Relaxed surfaces of TiHfMg2N4 (P2/m)

Miller indices refer to the conventional cell with roughly a = 5.3 Å, b = 3.1 Å, c = 5.3 Å, beta = 109.5°. A slab's termination, or an adsorbate's site, needn't be the most stable one. Unless it was free, the lattice is the bulk crystal's, which may come from another functional.

A (111) slab (4 Hf, 8 Mg, 16 N and 4 Ti atoms), relaxed in r2SCAN+rVV10 with the first 16 atoms held:
32
Lattice="6.1845 0 0 0.0081 6.1801 0 0 0 21.701" pbc="T T F"
N 0.044 3.025 9.734
N 3.063 3.032 9.687
N 0.039 0.067 9.827
N 3.057 0.075 9.78
Ti 1.551 1.55 9.757
Hf 4.643 1.55 9.757
Mg 1.555 4.64 9.757
Mg 4.647 4.64 9.757
Ti 0 0 11.944
Hf 3.092 0 11.944
N 1.512 1.483 11.874
N 4.678 1.475 11.921
Mg 0.004 3.09 11.944
Mg 3.096 3.09 11.944
N 1.515 4.705 11.967
N 4.68 4.697 12.014
N 1.608 4.544 7.519
Mg 3.082 0.004 7.593
N 4.607 1.641 7.589
Hf 0.024 3.116 7.611
N 4.595 4.546 7.583
Mg 0.024 6.156 7.62
N 1.568 1.616 7.716
Ti 3.109 3.21 7.728
Ti 4.634 4.52 13.973
N 6.175 6.114 13.985
Mg 4.653 1.546 14.108
Mg 1.534 1.574 14.081
N 3.149 3.184 14.118
Hf 1.535 4.614 14.09
N 3.136 6.089 14.112
N 6.135 3.186 14.181

A (111) slab (4 Hf, 8 Mg, 16 N and 4 Ti atoms), relaxed in r2SCAN+rVV10 with the first 16 atoms held:
32
Lattice="6.1845 0 0 0.0081 6.1801 0 0 0 21.701" pbc="T T F"
Mg 3.082 0.004 6.343
N 4.607 1.641 6.339
N 1.608 4.544 6.269
N 4.595 4.546 6.333
Hf 0.024 3.116 6.361
Mg 0.024 6.156 6.37
N 1.568 1.616 6.466
Ti 3.109 3.21 6.478
N 3.063 3.032 8.437
N 3.057 0.075 8.53
Ti 1.551 1.55 8.507
Hf 4.643 1.55 8.507
N 0.044 3.025 8.484
Mg 1.555 4.64 8.507
Mg 4.647 4.64 8.507
N 0.039 0.067 8.577
N 1.509 1.512 10.642
Hf 3.092 0.043 10.722
N 4.673 1.502 10.664
Mg 0.008 3.119 10.692
Mg 3.072 3.105 10.695
Ti 0.02 0.104 10.77
N 1.513 4.712 10.778
N 4.654 4.677 10.773
Ti 4.615 4.52 12.718
N 6.182 6.167 12.749
Mg 1.543 1.614 12.876
Mg 4.647 1.576 12.89
N 3.139 3.2 12.893
Hf 1.528 4.639 12.864
N 3.139 6.118 12.879
N 6.128 3.214 12.958

A (111) slab with CO added as an adsorbate (1 C, 4 Hf, 8 Mg, 16 N, 1 O and 4 Ti atoms), relaxed in r2SCAN+rVV10 with the first 16 atoms held:
34
Lattice="0.0081 6.1801 0 -6.1845 0 0 0 0 21.701" pbc="T T F"
Mg -3.102 0.004 6.343
N -1.577 1.641 6.339
N -4.577 4.544 6.269
N -1.59 4.546 6.333
Hf -6.16 3.116 6.361
Mg -6.16 6.156 6.37
N -4.616 1.616 6.466
Ti -3.075 3.21 6.478
N -3.122 3.032 8.437
N -3.127 0.075 8.53
Ti -4.634 1.55 8.507
Hf -1.542 1.55 8.507
N -6.141 3.025 8.484
Mg -4.63 4.64 8.507
Mg -1.538 4.64 8.507
N -6.146 0.067 8.577
N -4.651 1.525 10.643
Hf -3.109 0.045 10.658
N -1.54 1.507 10.672
Mg -3.11 3.122 10.7
Mg 0 3.1 10.697
N -4.687 4.71 10.824
N -1.508 4.707 10.776
Ti -6.173 6.168 10.794
N -6.159 0.023 12.74
Mg -1.553 1.538 12.845
Mg -4.58 1.615 12.848
Ti -1.718 4.611 12.817
N -3.035 3.235 12.883
N -3.035 6.129 12.925
N -0.012 3.035 12.981
Hf -4.594 4.75 13.01
C -0.289 3.751 14.098
O -5.499 4.081 14.87

A (111) slab with CO added as an adsorbate (1 C, 4 Hf, 8 Mg, 16 N, 1 O and 4 Ti atoms), relaxed in r2SCAN+rVV10 with the first 16 atoms held:
34
Lattice="0.0081 6.1801 0 -6.1845 0 0 0 0 21.701" pbc="T T F"
Mg -3.102 0.004 6.343
N -1.577 1.641 6.339
N -4.577 4.544 6.269
N -1.59 4.546 6.333
Hf -6.16 3.116 6.361
Mg -6.16 6.156 6.37
N -4.616 1.616 6.466
Ti -3.075 3.21 6.478
N -3.122 3.032 8.437
N -3.127 0.075 8.53
Ti -4.634 1.55 8.507
Hf -1.542 1.55 8.507
N -6.141 3.025 8.484
Mg -4.63 4.64 8.507
Mg -1.538 4.64 8.507
N -6.146 0.067 8.577
N -4.662 1.516 10.624
Hf -3.088 0.028 10.679
N -1.524 1.494 10.685
Mg -3.095 3.1 10.689
Mg 0.002 3.109 10.665
Ti -0.023 0.074 10.786
N -4.658 4.692 10.783
N -1.519 4.708 10.753
N -6.119 6.17 12.726
Ti -1.565 4.428 12.798
Hf -4.713 4.594 12.842
N -3.131 0.043 12.918
Mg -4.659 1.631 12.854
N -3.043 3.211 12.878
Mg -1.469 1.653 13.031
N -0.031 3.186 12.952
C -2.341 5.965 14.033
O -2.07 0.685 14.848

A (111) slab with CO added as an adsorbate (1 C, 4 Hf, 8 Mg, 16 N, 1 O and 4 Ti atoms), relaxed in r2SCAN+rVV10 with the first 16 atoms held:
34
Lattice="0.0081 6.1801 0 -6.1845 0 0 0 0 21.701" pbc="T T F"
Mg -3.102 0.004 6.343
N -1.577 1.641 6.339
N -4.577 4.544 6.269
N -1.59 4.546 6.333
Hf -6.16 3.116 6.361
Mg -6.16 6.156 6.37
N -4.616 1.616 6.466
Ti -3.075 3.21 6.478
N -3.122 3.032 8.437
N -3.127 0.075 8.53
Ti -4.634 1.55 8.507
Hf -1.542 1.55 8.507
N -6.141 3.025 8.484
Mg -4.63 4.64 8.507
Mg -1.538 4.64 8.507
N -6.146 0.067 8.577
Hf -3.117 0.031 10.694
N -4.665 1.507 10.668
N -1.517 1.502 10.657
Mg -6.167 3.105 10.667
Mg -3.121 3.099 10.693
Ti -6.153 0.087 10.789
N -4.671 4.734 10.761
N -1.537 4.67 10.765
Ti -1.531 4.479 12.683
N -0.053 6.124 12.73
N -3.04 3.243 12.845
N -2.961 0.02 12.916
Mg -1.53 1.618 12.894
N -0.066 3.186 12.946
Hf -4.696 4.57 12.921
Mg -4.712 1.684 13.013
C -3.66 6.127 14.126
O -3.798 0.978 14.825

A (111) slab with CO added as an adsorbate (1 C, 4 Hf, 8 Mg, 16 N, 1 O and 4 Ti atoms), relaxed in r2SCAN+rVV10 with the first 16 atoms held:
34
Lattice="0.0081 6.1801 0 -6.1845 0 0 0 0 21.701" pbc="T T F"
Mg -3.102 0.004 6.343
N -1.577 1.641 6.339
N -4.577 4.544 6.269
N -1.59 4.546 6.333
Hf -6.16 3.116 6.361
Mg -6.16 6.156 6.37
N -4.616 1.616 6.466
Ti -3.075 3.21 6.478
N -3.122 3.032 8.437
N -3.127 0.075 8.53
Ti -4.634 1.55 8.507
Hf -1.542 1.55 8.507
N -6.141 3.025 8.484
Mg -4.63 4.64 8.507
Mg -1.538 4.64 8.507
N -6.146 0.067 8.577
N -4.692 1.498 10.65
N -1.548 1.518 10.635
Ti -6.079 0.039 10.668
Mg -3.13 3.101 10.676
Mg -0.027 3.097 10.719
Hf -3.043 0.052 10.751
N -4.712 4.738 10.764
N -1.551 4.66 10.784
N -0.002 0.11 12.704
Ti -1.658 4.451 12.725
Mg -4.604 1.676 12.867
N -3.076 3.18 12.912
N -0.062 3.236 12.925
N -3.004 6.063 12.876
Hf -4.678 4.643 12.978
Mg -1.555 1.582 13.116
C -6.055 6.122 14.072
O -0.577 0.66 14.833

A (111) slab with CO added as an adsorbate (1 C, 4 Hf, 8 Mg, 16 N, 1 O and 4 Ti atoms), relaxed in r2SCAN+rVV10 with the first 16 atoms held:
34
Lattice="0.0081 6.1801 0 -6.1845 0 0 0 0 21.701" pbc="T T F"
Mg -3.102 0.004 6.343
N -1.577 1.641 6.339
N -4.577 4.544 6.269
N -1.59 4.546 6.333
Hf -6.16 3.116 6.361
Mg -6.16 6.156 6.37
N -4.616 1.616 6.466
Ti -3.075 3.21 6.478
N -3.122 3.032 8.437
N -3.127 0.075 8.53
Ti -4.634 1.55 8.507
Hf -1.542 1.55 8.507
N -6.141 3.025 8.484
Mg -4.63 4.64 8.507
Mg -1.538 4.64 8.507
N -6.146 0.067 8.577
N -4.676 1.509 10.648
Hf -3.099 0.032 10.719
N -1.517 1.502 10.661
Mg -6.176 3.115 10.691
Mg -3.121 3.104 10.694
Ti -6.142 0.081 10.762
N -4.679 4.724 10.756
N -1.536 4.67 10.779
Ti -1.574 4.53 12.709
N 0.001 6.164 12.754
Mg -4.642 1.612 12.867
Mg -1.528 1.575 12.874
N -3.046 3.2 12.9
Hf -4.673 4.629 12.914
N -3.016 6.121 12.884
N -0.051 3.207 12.958
C -4.119 4.986 15.269
O -3.652 5.209 16.274

A (111) slab (4 Hf, 8 Mg, 16 N and 4 Ti atoms), relaxed in HSE06+D4 with the first 16 atoms held:
32
Lattice="0.0081 6.1801 0 -6.1845 0 0 0 0 21.701" pbc="T T F"
Mg -3.102 0.004 6.343
N -1.577 1.641 6.339
N -4.577 4.544 6.269
N -1.59 4.546 6.333
Hf -6.16 3.116 6.361
Mg -6.16 6.156 6.37
N -4.616 1.616 6.466
Ti -3.075 3.21 6.478
N -3.122 3.032 8.437
N -3.127 0.075 8.53
Ti -4.634 1.55 8.507
Hf -1.542 1.55 8.507
N -6.141 3.025 8.484
Mg -4.63 4.64 8.507
Mg -1.538 4.64 8.507
N -6.146 0.067 8.577
N -4.678 1.506 10.613
N -1.507 1.49 10.649
Hf -3.091 0.039 10.702
Ti -6.16 0.095 10.747
Mg -6.18 3.119 10.671
Mg -3.117 3.105 10.669
N -4.683 4.721 10.755
N -1.533 4.678 10.755
Ti -1.591 4.508 12.68
N -6.172 6.171 12.708
Mg -4.644 1.62 12.828
Mg -1.529 1.572 12.846
Hf -4.672 4.642 12.836
N -3.04 3.2 12.852
N -0.061 3.22 12.926
N -3.026 6.095 12.853

A (111) slab with CO added as an adsorbate (1 C, 4 Hf, 8 Mg, 16 N, 1 O and 4 Ti atoms), relaxed in HSE06+D4 with the first 16 atoms held:
34
Lattice="0.0081 6.1801 0 -6.1845 0 0 0 0 21.701" pbc="T T F"
Mg -3.102 0.004 6.343
N -1.577 1.641 6.339
N -4.577 4.544 6.269
N -1.59 4.546 6.333
Hf -6.16 3.116 6.361
Mg -6.16 6.156 6.37
N -4.616 1.616 6.466
Ti -3.075 3.21 6.478
N -3.122 3.032 8.437
N -3.127 0.075 8.53
Ti -4.634 1.55 8.507
Hf -1.542 1.55 8.507
N -6.141 3.025 8.484
Mg -4.63 4.64 8.507
Mg -1.538 4.64 8.507
N -6.146 0.067 8.577
Hf -3.11 0.041 10.642
N -4.648 1.524 10.612
N -1.535 1.497 10.657
Mg -3.113 3.121 10.673
Mg 0 3.099 10.672
N -4.694 4.716 10.802
N -1.502 4.711 10.756
Ti 0.007 6.155 10.768
N -6.148 0.027 12.695
Mg -1.548 1.524 12.803
Mg -4.583 1.621 12.797
N -3.033 3.236 12.845
Ti -1.728 4.588 12.779
N -0.018 3.043 12.949
N -3.026 6.113 12.894
Hf -4.6 4.755 12.978
C -0.3 3.759 14.057
O -5.524 4.086 14.834
